Relaxed crystal structures

TiRh4Be3 (P4/mmm), relaxed in r2SCAN:
{"group": "P4/mmm", "cell": {"a": 4.027, "c": 5.735}, "sites": [["Ti", "1a", 0, 0, 0], ["Rh", "4i", 0, 0.5, 0.2634], ["Be", "1b", 0, 0, 0.5], ["Be", "1c", 0.5, 0.5, 0], ["Be", "1d", 0.5, 0.5, 0.5]]}

Ti6PdZn (Pm-3), relaxed in r2SCAN:
{"group": "Pm-3", "cell": {"a": 5.05}, "sites": [["Ti", "6f", 0.2526, 0, 0.5], ["Pd", "1a", 0, 0, 0], ["Zn", "1b", 0.5, 0.5, 0.5]]}
